Relaxed crystal structures

NaMgH3 (Pnma), relaxed in PBE:
{"group": "Pnma", "cell": {"a": 5.456, "b": 7.666, "c": 5.372}, "sites": [["Na", "4c", 0.0304, 0.25, 0.5058], ["Mg", "4a", 0, 0, 0], ["H", "4c", -0.0247, 0.25, 0.081], ["H", "8d", 0.2072, 0.5422, 0.2941]]}

NaBH4 (P42/nmc), relaxed in PBE:
{"group": "P4_2/nmc", "origin": 1, "cell": {"a": 4.359, "c": 5.892}, "sites": [["Na", "2a", 0, 0, 0], ["B", "2b", 0, 0, 0.5], ["H", "8g", 0, 0.2305, 0.3808]]}

Na2LiAlH6 (Fm-3m), relaxed in PBE:
{"group": "Fm-3m", "cell": {"a": 7.349}, "sites": [["Na", "8c", 0.25, 0.25, 0.25], ["Li", "4b", 0.5, 0.5, 0.5], ["Al", "4a", 0, 0, 0], ["H", "24e", 0.2385, 0, 0]]}

Na3CoH6 (Fm-3m), relaxed in PBE:
{"group": "Fm-3m", "cell": {"a": 7.389}, "sites": [["Na", "8c", 0.25, 0.25, 0.25], ["Na", "4b", 0.5, 0.5, 0.5], ["Co", "4a", 0, 0, 0], ["H", "24e", 0.2088, 0, 0]]}

NaMgCoH6 (F-43m), relaxed in PBE:
{"group": "F-43m", "cell": {"a": 6.62}, "sites": [["Na", "4c", 0.25, 0.25, 0.25], ["Mg", "4d", 0.75, 0.75, 0.75], ["Co", "4a", 0, 0, 0], ["H", "24f", 0.2313, 0, 0]]}

NaTiMnH6 (F-43m), relaxed in PBE:
{"group": "F-43m", "cell": {"a": 6.348}, "sites": [["Na", "4c", 0.25, 0.25, 0.25], ["Ti", "4d", 0.75, 0.75, 0.75], ["Mn", "4a", 0, 0, 0], ["H", "24f", 0.2553, 0, 0]]}

NaHfMnH6 (F-43m), relaxed in PBE:
{"group": "F-43m", "cell": {"a": 6.515}, "sites": [["Na", "4c", 0.25, 0.25, 0.25], ["Hf", "4d", 0.75, 0.75, 0.75], ["Mn", "4a", 0, 0, 0], ["H", "24f", 0.2498, 0, 0]]}

NaTaCrH6 (F-43m), relaxed in PBE:
{"group": "F-43m", "cell": {"a": 6.405}, "sites": [["Na", "4c", 0.25, 0.25, 0.25], ["Ta", "4d", 0.75, 0.75, 0.75], ["Cr", "4a", 0, 0, 0], ["H", "24f", 0.2616, 0, 0]]}

NaFeAlH6 (F-43m), relaxed in PBE:
{"group": "F-43m", "cell": {"a": 6.758}, "sites": [["Na", "4c", 0.25, 0.25, 0.25], ["Al", "4b", 0.5, 0.5, 0.5], ["Fe", "4a", 0, 0, 0], ["H", "24f", 0.2417, 0, 0]]}

NaFeAlH6 (F-43m), relaxed in PBE:
{"group": "F-43m", "cell": {"a": 6.323}, "sites": [["Na", "4c", 0.25, 0.25, 0.25], ["Al", "4d", 0.75, 0.75, 0.75], ["Fe", "4a", 0, 0, 0], ["H", "24f", 0.2466, 0, 0]]}

NaScMnH7 (P1), relaxed in PBE:
{"group": "P1", "cell": {"a": 5.08, "b": 4.952, "c": 5.187, "alpha": 55.48, "beta": 54.55, "gamma": 55.48}, "sites": [["Na", "1a", 0.225, 0.225, 0.275], ["Sc", "1a", 0.7226, 0.7133, 0.7769], ["Mn", "1a", -0.0134, -0.0121, 0.0321], ["H", "1a", 0.2185, 0.2354, 0.7929], ["H", "1a", 0.7546, 0.2522, 0.2389], ["H", "1a", 0.7123, 0.82, 0.3532], ["H", "1a", 0.897, 0.7412, 0.0258], ["H", "1a", 0.2939, 0.7933, 0.7694], ["H", "1a", 0.2247, 0.7286, 0.2601], ["H", "1a", 0.7555, 0.2675, 0.7977]]}

NaHfFeH6 (F-43m), relaxed in PBE:
{"group": "F-43m", "cell": {"a": 6.501}, "sites": [["Na", "4c", 0.25, 0.25, 0.25], ["Hf", "4d", 0.75, 0.75, 0.75], ["Fe", "4a", 0, 0, 0], ["H", "24f", 0.2475, 0, 0]]}

NaHfFeH6 (F-43m), no spin, relaxed in PBE:
{"group": "F-43m", "cell": {"a": 6.501}, "sites": [["Na", "4c", 0.25, 0.25, 0.25], ["Hf", "4d", 0.75, 0.75, 0.75], ["Fe", "4a", 0, 0, 0], ["H", "24f", 0.2474, 0, 0]]}
